Relaxed surfaces of Ta2CN (P4/mmm)

Miller indices refer to the conventional cell with roughly a = 3.1 Å, c = 4.4 Å. A slab's termination, or an adsorbate's site, needn't be the most stable one. Unless it was free, the lattice is the bulk crystal's, which may come from another functional.

A (001) slab with C added as an adsorbate (9 C, 8 N and 16 Ta atoms), relaxed in RPBE with the first 16 atoms held:
33
Lattice="6.3126 0 0 0 6.3126 0 0 0 21.6066" pbc="T T F"
N 1.578 1.578 6.098
N 4.734 1.578 6.098
N 1.578 4.734 6.098
N 4.734 4.734 6.098
Ta 0 0 6.351
Ta 3.156 0 6.351
Ta 0 3.156 6.351
Ta 3.156 3.156 6.351
C 0 0 8.436
C 3.156 0 8.436
Ta 1.578 1.578 8.436
Ta 4.734 1.578 8.436
C 0 3.156 8.436
C 3.156 3.156 8.436
Ta 1.578 4.734 8.436
Ta 4.734 4.734 8.436
N 1.5 1.552 10.648
N 4.813 1.552 10.648
Ta 3.156 0.014 10.658
Ta 3.156 3.082 10.698
Ta 0 3.259 10.675
N 1.657 4.718 10.669
N 4.656 4.718 10.669
Ta 0 6.216 10.677
Ta 1.631 1.644 12.742
Ta 4.682 1.644 12.742
C 0 3.089 12.912
Ta 1.626 4.704 12.862
Ta 4.687 4.704 12.862
C 3.156 0.008 13.015
C 0 0.054 13.11
C 3.156 3.168 13.088
C 0 5.419 14.145

A (001) slab with C added as an adsorbate (9 C, 8 N and 16 Ta atoms), relaxed in RPBE with the first 16 atoms held:
33
Lattice="6.3126 0 0 0 6.3126 0 0 0 21.6066" pbc="T T F"
N 1.578 1.578 6.098
N 4.734 1.578 6.098
N 1.578 4.734 6.098
N 4.734 4.734 6.098
Ta 0 0 6.351
Ta 3.156 0 6.351
Ta 0 3.156 6.351
Ta 3.156 3.156 6.351
C 0 0 8.436
C 3.156 0 8.436
Ta 1.578 1.578 8.436
Ta 4.734 1.578 8.436
C 0 3.156 8.436
C 3.156 3.156 8.436
Ta 1.578 4.734 8.436
Ta 4.734 4.734 8.436
Ta 0.005 0.005 10.673
Ta 3.147 0.007 10.699
N 1.587 1.587 10.681
N 4.73 1.577 10.684
Ta 0.007 3.147 10.699
Ta 3.166 3.166 10.7
N 1.577 4.73 10.684
N 4.74 4.74 10.684
Ta 1.626 1.626 12.847
Ta 4.678 1.64 12.831
Ta 1.64 4.678 12.831
Ta 4.661 4.661 12.811
C 6.309 6.309 12.767
C 6.308 3.176 13.015
C 3.176 6.308 13.015
C 3.149 3.149 13.113
C 0.172 0.172 14.111

A (001) slab with O added as an adsorbate (8 C, 8 N, 1 O and 16 Ta atoms), relaxed in RPBE with the first 16 atoms held:
33
Lattice="6.3126 0 0 0 6.3126 0 0 0 21.6066" pbc="T T F"
C 0 0 6.088
C 3.156 0 6.088
C 0 3.156 6.088
C 3.156 3.156 6.088
Ta 1.578 1.578 6.325
Ta 4.734 1.578 6.325
Ta 1.578 4.734 6.325
Ta 4.734 4.734 6.325
Ta 0 0 8.436
Ta 3.156 0 8.436
N 1.578 1.578 8.436
N 4.734 1.578 8.436
Ta 0 3.156 8.436
Ta 3.156 3.156 8.436
N 1.578 4.734 8.436
N 4.734 4.734 8.436
Ta 1.561 1.595 10.713
Ta 4.756 1.596 10.694
C 0 3.156 10.709
C 3.159 3.158 10.666
Ta 1.561 4.713 10.694
Ta 4.755 4.714 10.693
C 3.16 6.309 10.681
C 6.311 6.31 10.666
Ta 3.132 0.024 12.742
Ta 0.03 0.023 12.753
Ta 3.134 3.126 12.753
N 4.745 1.588 12.942
N 1.568 4.724 12.942
N 4.739 4.73 12.918
N 1.558 1.599 12.977
Ta 6.311 3.158 13.34
O 6.288 3.181 15.087

A (001) slab (8 C, 8 N and 16 Ta atoms), relaxed in RPBE with the first 16 atoms held:
32
Lattice="6.3126 0 0 0 6.3126 0 0 0 21.6066" pbc="T T F"
C 0 0 6.088
C 3.156 0 6.088
C 0 3.156 6.088
C 3.156 3.156 6.088
Ta 1.578 1.578 6.325
Ta 4.734 1.578 6.325
Ta 1.578 4.734 6.325
Ta 4.734 4.734 6.325
Ta 0 0 8.436
Ta 3.156 0 8.436
N 1.578 1.578 8.436
N 4.734 1.578 8.436
Ta 0 3.156 8.436
Ta 3.156 3.156 8.436
N 1.578 4.734 8.436
N 4.734 4.734 8.436
Ta 1.578 1.578 10.74
Ta 4.734 1.578 10.698
C 3.158 3.158 10.666
C 6.311 3.158 10.666
Ta 1.578 4.734 10.698
Ta 4.735 4.734 10.672
C 3.158 6.311 10.666
C 6.311 6.311 10.666
Ta 0.033 0.033 12.756
Ta 3.123 0.033 12.756
Ta 0.033 3.123 12.756
Ta 3.123 3.123 12.756
N 4.734 4.734 12.95
N 4.734 1.578 13.014
N 1.578 4.735 13.014
N 1.578 1.578 13.102

A (110) slab with C added as an adsorbate (9 C, 8 N and 16 Ta atoms), relaxed in RPBE with the first 16 atoms held:
33
Lattice="4.4711 4.4637 0 -4.4711 4.4637 0 0 0 21.5955" pbc="T T F"
C -2.236 4.464 6.02
C 2.236 4.464 6.02
N 0 2.232 6.149
N 0 6.696 6.149
Ta 0 0 6.34
Ta -2.236 2.232 6.33
Ta 2.236 2.232 6.33
Ta 0 4.464 6.34
N 0 0 8.432
C -2.236 2.232 8.432
Ta 0 2.232 8.432
C 2.236 2.232 8.432
Ta -2.236 4.464 8.432
N 0 4.464 8.432
Ta 2.236 4.464 8.432
Ta 0 6.696 8.432
Ta -2.234 2.231 10.611
Ta -2.236 6.693 10.629
N -0.008 2.235 10.667
C -2.235 4.46 10.689
C 2.235 4.467 10.689
N 0.01 6.693 10.667
Ta 0.002 0.002 10.775
Ta -0.001 4.463 10.816
Ta -0.065 2.241 12.827
Ta 2.234 4.356 12.825
Ta -2.236 4.575 12.829
Ta 0.062 6.682 12.825
N 0.002 4.462 13.004
N 4.47 4.462 12.951
C 2.234 6.695 12.971
C 1.585 2.218 14.181
C -1.586 6.691 14.181

A (110) slab with O added as an adsorbate (8 C, 8 N, 1 O and 16 Ta atoms), relaxed in RPBE with the first 16 atoms held:
33
Lattice="4.4711 4.4637 0 -4.4711 4.4637 0 0 0 21.5955" pbc="T T F"
C -2.236 4.464 6.02
C 2.236 4.464 6.02
N 0 2.232 6.149
N 0 6.696 6.149
Ta 0 0 6.34
Ta -2.236 2.232 6.33
Ta 2.236 2.232 6.33
Ta 0 4.464 6.34
N 0 0 8.432
C -2.236 2.232 8.432
Ta 0 2.232 8.432
C 2.236 2.232 8.432
Ta -2.236 4.464 8.432
N 0 4.464 8.432
Ta 2.236 4.464 8.432
Ta 0 6.696 8.432
Ta -2.16 2.222 10.617
Ta 2.161 2.221 10.617
Ta 0 0.037 10.683
N 0.001 2.258 10.685
C -2.235 4.453 10.672
C 2.236 4.452 10.673
N 0 6.735 10.668
Ta 0 4.515 10.857
N 0.002 0.015 12.827
Ta -2.185 4.44 12.778
Ta 2.186 4.44 12.778
Ta -0.001 6.576 12.763
C -2.218 6.666 12.994
C 2.217 6.665 12.994
N 0.001 4.363 13.089
Ta -0.001 2.194 13.485
O -0.002 2.082 15.217

A (001) slab (2 C, 2 N and 4 Ta atoms), relaxed in r2SCAN with the first 4 atoms held:
8
Lattice="3.1295 0 0 0 3.1295 0 0 0 21.5517" pbc="T T F"
C 0 0 6.093
Ta 1.565 1.565 6.324
Ta 0 0 8.417
N 1.565 1.565 8.417
C 0 0 10.628
Ta 1.565 1.565 10.667
Ta 0 0 12.708
N 1.565 1.565 12.958

A (001) slab with F added as an adsorbate (8 C, 1 F, 8 N and 16 Ta atoms), relaxed in r2SCAN with the first 16 atoms held:
33
Lattice="6.2589 0 0 0 6.2589 0 0 0 21.5517" pbc="T T F"
C 0 0 6.093
C 3.129 0 6.093
C 0 3.129 6.093
C 3.129 3.129 6.093
Ta 1.565 1.565 6.324
Ta 4.694 1.565 6.324
Ta 1.565 4.694 6.324
Ta 4.694 4.694 6.324
Ta 0 0 8.417
Ta 3.129 0 8.417
N 1.565 1.565 8.417
N 4.694 1.565 8.417
Ta 0 3.129 8.417
Ta 3.129 3.129 8.417
N 1.565 4.694 8.417
N 4.694 4.694 8.417
C 0 0 10.641
C 3.128 0 10.633
C 3.127 3.137 10.642
C 6.258 3.135 10.635
Ta 1.547 4.716 10.615
Ta 4.712 4.72 10.643
Ta 1.542 1.549 10.666
Ta 4.711 1.55 10.769
Ta 3.163 0.051 12.707
Ta 3.168 3.085 12.701
Ta 6.224 3.084 12.709
N 1.584 4.678 12.803
Ta 6.2 0.074 12.884
N 1.572 1.582 12.916
N 4.677 4.689 12.876
N 4.672 1.59 13.068
F 0.054 6.177 14.809

A (001) slab with F added as an adsorbate (8 C, 1 F, 8 N and 16 Ta atoms), relaxed in r2SCAN with the first 16 atoms held:
33
Lattice="6.2589 0 0 0 6.2589 0 0 0 21.5517" pbc="T T F"
N 1.565 1.565 6.109
N 4.694 1.565 6.109
N 1.565 4.694 6.109
N 4.694 4.694 6.109
Ta 0 0 6.351
Ta 3.129 0 6.351
Ta 0 3.129 6.351
Ta 3.129 3.129 6.351
C 0 0 8.417
C 3.129 0 8.417
Ta 1.565 1.565 8.417
Ta 4.694 1.565 8.417
C 0 3.129 8.417
C 3.129 3.129 8.417
Ta 1.565 4.694 8.417
Ta 4.694 4.694 8.417
Ta 0.018 0.018 10.633
Ta 3.111 0.018 10.633
N 4.694 1.565 10.617
Ta 0.018 3.111 10.633
Ta 3.111 3.111 10.633
N 1.565 4.694 10.617
N 4.694 4.694 10.622
N 1.565 1.565 10.68
Ta 4.694 1.565 12.714
Ta 1.565 4.694 12.714
Ta 4.694 4.694 12.701
C 3.132 3.132 12.922
C 6.256 3.132 12.922
C 3.132 6.256 12.922
C 6.256 6.256 12.922
Ta 1.565 1.565 13.12
F 1.565 1.565 14.995

A (110) slab (4 C, 4 N and 8 Ta atoms), relaxed in r2SCAN with the first 8 atoms held:
16
Lattice="4.4345 0 0 0 4.4257 0 0 0 21.5386" pbc="T T F"
N 0 0 9.663
Ta 2.217 0 9.663
Ta 0 2.213 9.663
C 2.217 2.213 9.663
Ta 0 0 11.876
C 2.217 0 11.876
N 0 2.213 11.876
Ta 2.217 2.213 11.876
C 2.217 0 7.269
N 0 2.213 7.412
Ta 0 0 7.589
Ta 2.217 2.213 7.578
Ta 0 2.213 13.95
Ta 2.217 0 13.961
N 0 0 14.127
C 2.217 2.213 14.27

A (110) slab (4 C, 4 N and 8 Ta atoms), relaxed in r2SCAN with the first 8 atoms held:
16
Lattice="4.4345 0 0 0 4.4257 0 0 0 21.5386" pbc="T T F"
C 2.217 0 6.019
N 0 2.213 6.162
Ta 0 0 6.339
Ta 2.217 2.213 6.328
N 0 0 8.413
Ta 2.217 0 8.413
Ta 0 2.213 8.413
C 2.217 2.213 8.413
C 2.217 0 10.631
N 0 2.213 10.626
Ta 2.217 2.213 10.632
Ta 0 0 10.745
Ta 2.217 0 12.738
Ta 0 2.213 12.721
N 0 0 12.95
C 2.217 2.213 13.047

A (110) slab with F added as an adsorbate (8 C, 1 F, 8 N and 16 Ta atoms), relaxed in r2SCAN with the first 16 atoms held:
33
Lattice="4.4345 4.4257 0 -4.4345 4.4257 0 0 0 21.5386" pbc="T T F"
C -2.217 4.426 6.019
C 2.217 4.426 6.019
N 0 2.213 6.162
N 0 6.639 6.162
Ta 0 0 6.339
Ta -2.217 2.213 6.328
Ta 2.217 2.213 6.328
Ta 0 4.426 6.339
N 0 0 8.413
C -2.217 2.213 8.413
Ta 0 2.213 8.413
C 2.217 2.213 8.413
Ta -2.217 4.426 8.413
N 0 4.426 8.413
Ta 2.217 4.426 8.413
Ta 0 6.639 8.413
Ta 0 0.054 10.597
Ta -2.177 2.209 10.567
Ta 2.177 2.209 10.567
C -2.218 4.42 10.634
C 2.218 4.42 10.634
N 0 2.245 10.711
N 0 6.661 10.655
Ta 0 4.43 10.855
Ta -2.174 4.422 12.716
Ta 2.174 4.422 12.716
Ta 0 6.485 12.715
N 0 8.849 12.713
C -2.196 6.636 12.914
C 2.196 6.636 12.914
Ta 0 2.329 13.002
N 0 4.416 13.133
F 0 2.09 14.886

A (110) slab (8 C, 8 N and 16 Ta atoms), relaxed in r2SCAN with the first 16 atoms held:
32
Lattice="4.4345 4.4257 0 -4.4345 4.4257 0 0 0 21.5386" pbc="T T F"
C -2.217 4.426 6.019
C 2.217 4.426 6.019
N 0 2.213 6.162
N 0 6.639 6.162
Ta 0 0 6.339
Ta -2.217 2.213 6.328
Ta 2.217 2.213 6.328
Ta 0 4.426 6.339
N 0 0 8.413
C -2.217 2.213 8.413
Ta 0 2.213 8.413
C 2.217 2.213 8.413
Ta -2.217 4.426 8.413
N 0 4.426 8.413
Ta 2.217 4.426 8.413
Ta 0 6.639 8.413
Ta 0 -0.001 10.605
Ta -2.217 2.213 10.587
Ta 2.217 2.213 10.587
C -2.222 4.426 10.639
C 2.222 4.426 10.639
N 0 2.22 10.652
N 0 6.632 10.652
Ta 0 4.426 10.837
N 0 0 12.739
Ta 0 2.325 12.731
Ta -2.166 4.426 12.728
Ta 2.166 4.426 12.728
Ta 0 6.527 12.731
C -2.217 2.213 13.016
C 2.217 2.213 13.016
N 0 4.426 13.114
